Relaxed point defects in Pb2SbI (R-3m)

Each is one defect in a periodic cell, named by the atoms that it adds and removes. Nearby atoms may have rearranged, and its site needn't be the most stable one. Unless it was free, the lattice is the bulk crystal's, which may come from another functional.

One interstitial Zn atom (I12Pb24Sb12Zn), relaxed in r2SCAN+rVV10:
49
Lattice="-9.2028 2.6566 -7.7628 -2.3007 -9.2981 -7.7628 -11.5035 1.3283 7.7628" pbc="T T T"
I -11.478 -4.014 -11.658
Pb -11.57 -6.678 -9.477
Pb -13.801 -2.707 -9.454
Pb -6.952 -6.626 -9.426
Pb -9.197 -2.699 -9.421
Sb -9.306 -5.369 -7.814
Sb -4.611 -5.287 -7.75
Sb -11.5 -1.299 -7.85
Sb -18.339 -5.328 -7.721
Sb -13.799 -5.349 -7.719
Sb -6.864 -1.357 -7.732
Pb -7.016 -4.055 -6.155
Pb -13.797 0.004 -6.155
Pb -9.217 0.007 -6.164
Pb -9.176 -7.988 -6.126
Pb -4.591 -7.988 -6.15
Pb -20.645 -3.952 -6.123
Pb -16.076 -3.917 -6.14
Pb -11.501 -3.948 -6.115
I -6.91 -6.692 -3.885
I -11.473 -6.629 -3.873
I -18.395 -2.656 -3.884
I -13.758 -2.623 -3.895
I -9.249 -2.641 -3.885
I -16.056 1.343 -3.894
I -11.522 1.308 -3.934
I -6.932 1.355 -3.903
I -16.043 -6.302 -3.821
I -5.045 -2.918 -3.824
Pb -9.205 -5.312 -1.677
Pb -16.101 -1.329 -1.697
Pb -6.942 -1.303 -1.675
Pb -2.247 -1.302 -1.728
Pb -13.776 -5.255 -1.635
Pb -11.511 -1.286 -1.637
Pb -18.336 2.641 -1.626
Pb -13.767 2.636 -1.645
Sb -6.864 -3.964 -0.079
Sb -4.564 -0.015 -0.084
Sb -13.766 -7.954 -0.037
Sb -11.481 -3.925 0.045
Sb -13.817 -0.007 0.048
Sb -9.236 0.016 0.048
Pb -9.126 -2.67 1.63
Pb -13.829 -2.704 1.689
Pb -16.162 1.343 1.732
Pb -11.449 1.368 1.701
Zn -13.92 -0.077 3.133
I -11.175 -1.452 3.945

One interstitial Zn atom (I23Pb46Sb23Zn, charge +2), relaxed in r2SCAN+rVV10:
93
Lattice="0 2.6566 15.5255 13.8042 -2.6566 7.7628 11.5035 11.9548 0" pbc="T T T"
Pb 11.525 9.314 1.616
Pb 2.296 1.353 1.654
I 6.866 -1.266 3.889
I 4.609 2.682 3.866
I 9.206 2.677 3.861
I 6.908 6.687 3.891
I 11.49 6.674 3.876
I 13.793 10.644 3.876
Pb 4.593 0.028 6.11
Pb 9.23 0.024 6.123
Pb 6.925 4.002 6.086
Pb 11.519 3.984 6.077
Pb 16.148 3.96 6.093
Pb 13.891 7.928 6.074
Pb 9.258 8.001 6.109
Pb 18.439 8 6.117
Pb 11.515 11.936 6.138
Sb 6.894 1.352 7.741
Sb 13.822 5.295 7.721
Sb 18.42 5.332 7.725
Sb 9.208 5.353 7.739
Sb 11.606 9.258 7.713
Sb 16.127 9.311 7.736
Sb 20.727 9.316 7.748
Sb 2.279 1.349 7.773
Sb 16.133 1.342 7.765
Sb 11.521 1.355 7.752
Sb 4.617 5.332 7.76
Pb 11.522 -1.294 9.381
Pb 4.589 2.673 9.411
Pb 9.186 2.696 9.358
Pb 13.813 2.663 9.41
Pb 18.396 2.715 9.419
Pb 11.535 6.604 9.387
Pb 16.083 6.648 9.367
Pb 20.712 6.647 9.369
Pb 6.895 6.655 9.414
Pb 13.859 10.648 9.412
Pb 18.402 10.657 9.378
Pb 9.488 10.471 9.514
I 9.208 0.059 11.606
I 2.286 3.984 11.617
I 6.912 3.982 11.635
I 11.482 3.958 11.631
I 18.374 7.944 11.598
I 9.241 7.955 11.635
I 13.85 7.978 11.644
I 23.074 7.96 11.588
I 11.558 11.976 11.643
I 16.14 11.952 11.643
I 13.8 0.006 11.653
I 16.127 4.014 11.653
Pb 20.722 9.282 13.484
Pb 13.72 5.246 13.805
Pb 9.193 5.401 13.843
Pb 6.955 1.342 13.891
Pb 11.479 1.309 13.887
Pb 16.129 1.333 13.865
Pb 4.621 5.286 13.881
Pb 18.395 5.326 13.895
Pb 6.936 9.304 13.874
Pb 11.57 9.312 13.87
Pb 16.15 9.262 13.891
Pb 13.862 13.289 13.872
Sb 4.625 2.649 15.539
Sb 13.787 2.634 15.511
Sb 0.028 2.674 15.507
Sb 9.21 2.765 15.468
Sb 15.995 6.588 15.461
Sb 6.888 6.675 15.511
Sb 11.493 6.662 15.501
Sb 20.719 6.745 15.549
Sb 9.231 10.638 15.498
Sb 13.853 10.634 15.517
Sb 18.503 10.595 15.558
Sb 22.903 10.575 15.56
Zn 20.681 9.295 16.528
Pb 13.762 0.003 17.183
Pb 16.066 3.946 17.158
Pb 11.518 4.047 17.17
Pb 6.876 4.054 17.176
Pb 9.176 7.999 17.171
Pb 13.739 7.991 17.168
Pb 16.102 11.969 17.204
Pb 9.187 0.36 17.293
Pb 18.099 7.787 17.254
I 20.719 9.306 19.321
I 11.533 1.37 19.406
I 13.809 5.325 19.386
I 18.413 5.279 19.398
I 16.09 9.309 19.396
Pb 13.848 2.683 21.642
Pb 23.058 10.649 21.648

One interstitial Zn atom (I23Pb46Sb23Zn, charge +1, atomic moments summing to 0.5 μB), relaxed in r2SCAN+rVV10:
93
Lattice="0 2.6566 15.5255 13.8042 -2.6566 7.7628 11.5035 11.9548 0" pbc="T T T"
Pb 11.504 9.314 1.638
Pb 2.284 1.35 1.656
I 6.854 -1.291 3.909
I 4.604 2.671 3.887
I 9.194 2.671 3.874
I 6.895 6.674 3.884
I 11.483 6.664 3.88
I 13.784 10.64 3.878
Pb 4.577 0.011 6.117
Pb 9.212 0.026 6.136
Pb 6.908 3.997 6.103
Pb 11.506 3.984 6.087
Pb 16.116 3.96 6.116
Pb 13.849 7.945 6.098
Pb 9.213 7.979 6.119
Pb 18.422 7.98 6.143
Pb 11.506 11.961 6.145
Sb 6.873 1.349 7.749
Sb 13.801 5.307 7.736
Sb 11.543 9.281 7.73
Sb 13.814 -2.643 7.76
Sb 2.275 1.343 7.776
Sb 16.116 1.341 7.771
Sb 11.507 1.354 7.764
Sb 4.59 5.322 7.762
Sb 9.207 5.339 7.752
Sb 18.391 5.319 7.758
Sb 16.097 9.312 7.766
Sb 20.701 9.325 7.768
Pb 11.504 -1.296 9.39
Pb 4.575 2.675 9.424
Pb 9.171 2.69 9.378
Pb 13.8 2.669 9.42
Pb 18.39 2.688 9.431
Pb 6.883 6.647 9.387
Pb 11.516 6.625 9.402
Pb 16.062 6.648 9.392
Pb 20.688 6.652 9.384
Pb 13.823 10.648 9.419
Pb 18.378 10.659 9.394
Pb 9.421 10.503 9.539
I 9.202 0.047 11.621
I 13.793 0.005 11.648
I 2.273 3.986 11.636
I 6.891 3.986 11.639
I 11.471 3.97 11.633
I 9.205 7.954 11.64
I 18.366 7.961 11.621
I 23.047 7.961 11.608
I 16.108 11.96 11.642
I 16.114 4.002 11.66
I 13.818 7.992 11.656
I 11.526 11.989 11.654
Pb 20.708 9.287 13.549
Pb 13.73 5.265 13.826
Pb 6.9 1.332 13.881
Pb 11.504 1.316 13.89
Pb 16.109 1.328 13.87
Pb 4.603 5.288 13.888
Pb 18.409 5.307 13.899
Pb 9.181 5.372 13.858
Pb 6.915 9.314 13.898
Pb 11.529 9.308 13.884
Pb 16.125 9.305 13.897
Pb 13.837 13.293 13.889
Sb 4.61 2.656 15.548
Sb 9.197 2.717 15.475
Sb 13.785 2.656 15.524
Sb 16.024 6.614 15.468
Sb 6.882 6.655 15.526
Sb 11.48 6.653 15.502
Sb 20.701 6.726 15.548
Sb 9.211 10.632 15.524
Sb 13.816 10.628 15.526
Sb 18.471 10.611 15.534
Sb 22.9 10.588 15.565
Zn 20.645 9.295 16.613
Pb 13.769 0.015 17.155
Pb 6.876 4.035 17.179
Pb 11.495 4.039 17.17
Pb 16.059 3.964 17.163
Pb 9.172 7.988 17.179
Pb 13.727 7.983 17.167
Pb 16.094 11.963 17.168
Pb 18.13 7.821 17.286
Pb 20.674 12.264 17.308
I 11.514 1.358 19.408
I 13.8 5.322 19.4
I 18.406 5.288 19.402
I 16.071 9.31 19.406
I 20.724 9.312 19.491
Pb 13.833 2.674 21.657
Pb 23.009 10.632 21.665
